Relaxed structures: F-43m AlAs(110) on R-3m Sb2Te2Se(0001)

4 cells of AlAs(110) on 6 of Sb2Te2Se(0001), with [1-10] along [1-210]; the film is strained by +4.8% and −3.8% in the plane and +0.7% along its normal. The learned potential PET-MAD placed the film on the substrate, for up to three pairs of terminations. DFT then relaxed up to 6 Å on each side of the interface, with the rest of the substrate held and the rest of the film rigid, and the same atoms of each slab alone.

The interface (36 Al, 36 As, 36 Sb, 18 Se and 36 Te atoms), relaxed in r2SCAN+rVV10:
162
Lattice="4.1991 0 0 0 21.8191 0 0 0 60.48" pbc="T T F"
Te 0.005 -0.001 6.821
Te 2.104 3.635 6.821
Te 0.005 7.272 6.821
Te 2.104 10.908 6.821
Te 0.005 14.545 6.821
Te 2.104 18.181 6.821
Sb 2.103 1.214 8.544
Sb 0.004 4.85 8.544
Sb 2.103 8.486 8.544
Sb 0.004 12.123 8.544
Sb 2.103 15.759 8.544
Sb 0.004 19.396 8.544
Se 0.006 2.427 10.341
Se 2.105 6.063 10.341
Se 0.006 9.7 10.341
Se 2.105 13.336 10.341
Se 0.006 16.973 10.341
Se 2.105 20.609 10.341
Sb 0 0 12.134
Sb 2.1 3.636 12.134
Sb 0 7.273 12.134
Sb 2.1 10.91 12.134
Sb 0 14.546 12.134
Sb 2.1 18.183 12.134
Te 2.1 1.212 13.869
Te 0 4.849 13.869
Te 2.1 8.485 13.869
Te 0 12.122 13.869
Te 2.1 15.758 13.869
Te 0 19.395 13.869
Te 0 2.424 16.978
Te 2.1 6.061 16.978
Te 0 9.697 16.978
Te 2.1 13.334 16.978
Te 0 16.97 16.978
Te 2.1 20.607 16.978
Sb 0 0 18.712
Sb 2.1 3.636 18.712
Sb 0 7.273 18.712
Sb 2.1 10.91 18.712
Sb 0 14.546 18.712
Sb 2.1 18.183 18.712
Se 2.1 1.212 20.494
Se 0 4.849 20.494
Se 2.1 8.485 20.494
Se 0 12.122 20.494
Se 2.1 15.758 20.494
Se 0 19.395 20.494
Sb 0 2.424 22.275
Sb 2.1 6.061 22.275
Sb 0 9.697 22.275
Sb 2.1 13.334 22.275
Sb 0 16.97 22.275
Sb 2.1 20.607 22.275
Te 0 0 24.009
Te 2.1 3.636 24.009
Te 0 7.273 24.009
Te 2.1 10.91 24.009
Te 0 14.546 24.009
Te 2.1 18.183 24.009
Te 2.1 1.212 27.118
Te 0 4.849 27.118
Te 2.1 8.485 27.118
Te 0 12.122 27.118
Te 2.1 15.758 27.118
Te 0 19.395 27.118
Sb 0 2.424 28.853
Sb 2.1 6.061 28.853
Sb 0 9.697 28.853
Sb 2.1 13.334 28.853
Sb 0 16.97 28.853
Sb 2.1 20.607 28.853
Se 4.198 21.769 30.539
Se 4.198 7.322 30.608
Se 4.198 14.603 30.597
Se 2.098 18.158 30.634
Se 2.099 3.705 30.75
Se 2.098 10.769 30.711
Sb 2.098 1.226 32.239
Sb 2.097 8.588 32.304
Sb 4.196 12.201 32.442
Sb 2.096 15.789 32.417
Sb 4.196 19.392 32.446
Sb 4.197 4.752 32.938
Te 4.197 9.819 34.057
Te 2.098 20.642 34.106
Te 4.198 2.162 34.152
Te 2.097 13.335 34.162
Te 4.197 16.977 34.179
Te 2.099 5.871 34.739
As 0.003 14.068 37.144
As 0.003 3.256 37.214
As 0.005 8.508 37.198
As 0.002 19.477 37.155
Al 2.103 4.513 37.373
Al 2.101 20.621 37.728
Al 2.104 9.622 37.795
Al 2.103 15.176 37.788
As 2.103 0.624 39.323
Al 0.003 1.985 39.276
As 2.104 6.021 39.329
As 2.104 11.479 39.346
Al 0.004 12.819 39.271
Al 0.003 18.31 39.306
Al 0.004 7.337 39.352
As 2.102 16.97 39.389
As 0.004 14.186 41.339
As 0.004 3.294 41.365
Al 2.104 4.626 41.359
As 0.005 8.756 41.368
Al 2.105 10.084 41.392
Al 2.104 15.53 41.392
As 0.004 19.676 41.359
Al 2.103 21.027 41.356
As 2.104 0.582 43.382
Al 0.003 1.915 43.382
As 2.104 6.036 43.382
Al 0.003 7.37 43.382
As 2.104 11.491 43.382
Al 0.003 12.824 43.382
As 2.104 16.946 43.382
Al 0.003 18.279 43.382
As 0.005 3.309 45.399
Al 2.103 4.642 45.399
As 0.005 8.764 45.399
Al 2.103 10.097 45.399
As 0.005 14.219 45.399
Al 2.103 15.552 45.399
As 0.005 19.673 45.399
Al 2.103 21.007 45.399
As 2.104 0.582 47.417
Al 0.003 1.915 47.417
As 2.104 6.036 47.417
Al 0.003 7.37 47.417
As 2.104 11.491 47.417
Al 0.003 12.824 47.417
As 2.104 16.946 47.417
Al 0.003 18.279 47.417
Al 2.104 4.626 49.411
Al 2.104 10.081 49.411
Al 2.104 15.536 49.411
Al 2.104 20.991 49.411
As 0.006 3.28 49.453
As 0.006 8.735 49.453
As 0.006 14.19 49.453
As 0.006 19.645 49.453
As 2.108 0.589 51.428
As 2.108 6.044 51.428
As 2.108 11.499 51.428
As 2.108 16.953 51.428
Al 0.009 1.924 51.539
Al 0.009 7.378 51.539
Al 0.009 12.833 51.539
Al 0.009 18.288 51.539
Al 2.099 4.218 53.02
Al 2.099 9.673 53.02
Al 2.099 15.128 53.02
Al 2.099 20.582 53.02
As 0.002 3.123 53.678
As 0.002 8.577 53.678
As 0.002 14.032 53.678
As 0.002 19.487 53.678

The strained slab of F-43m AlAs(110) alone (36 Al and 36 As atoms), relaxed in r2SCAN+rVV10:
72
Lattice="4.1991 0 0 0 21.8191 0 0 0 30.24" pbc="T T F"
As 0.001 3.109 6.846
As 0.001 8.566 6.845
As 0.001 14.02 6.846
As 0.001 19.475 6.846
Al 2.101 4.213 7.494
Al 2.101 9.669 7.494
Al 2.101 15.123 7.494
Al 2.101 20.578 7.494
Al 0.005 1.918 8.985
Al 0.005 7.373 8.983
Al 0.005 12.828 8.985
Al 0.005 18.282 8.984
As 2.104 0.58 9.089
As 2.104 6.034 9.087
As 2.104 11.49 9.088
As 2.104 16.944 9.089
As 0.005 3.277 11.067
Al 2.106 4.62 11.104
As 0.006 8.732 11.066
Al 2.106 10.076 11.104
As 0.006 14.188 11.067
Al 2.106 15.53 11.105
As 0.006 19.641 11.067
Al 2.106 20.985 11.105
As 2.105 0.575 13.099
Al 0.004 1.908 13.099
As 2.105 6.03 13.099
Al 0.004 7.363 13.099
As 2.105 11.484 13.099
Al 0.004 12.818 13.099
As 2.105 16.939 13.099
Al 0.004 18.272 13.099
As 0.006 3.302 15.116
Al 2.104 4.636 15.116
As 0.006 8.757 15.116
Al 2.104 10.09 15.116
As 0.006 14.212 15.116
Al 2.104 15.545 15.116
As 0.006 19.666 15.116
Al 2.104 21 15.116
As 2.105 0.575 17.133
Al 0.004 1.908 17.133
As 2.105 6.03 17.133
Al 0.004 7.363 17.133
As 2.105 11.484 17.133
Al 0.004 12.818 17.133
As 2.105 16.939 17.133
Al 0.004 18.272 17.133
Al 2.106 4.62 19.128
Al 2.106 10.074 19.128
Al 2.106 15.529 19.128
Al 2.106 20.984 19.128
As 0.007 3.274 19.17
As 0.007 8.729 19.17
As 0.007 14.183 19.17
As 0.007 19.638 19.17
As 2.109 0.583 21.145
As 2.109 6.037 21.145
As 2.109 11.492 21.145
As 2.109 16.947 21.145
Al 0.01 1.917 21.255
Al 0.01 7.372 21.255
Al 0.01 12.826 21.255
Al 0.01 18.281 21.255
Al 2.1 4.211 22.736
Al 2.1 9.666 22.736
Al 2.1 15.121 22.736
Al 2.1 20.576 22.736
As 0.003 3.116 23.395
As 0.003 8.571 23.395
As 0.003 14.025 23.395
As 0.003 19.48 23.395
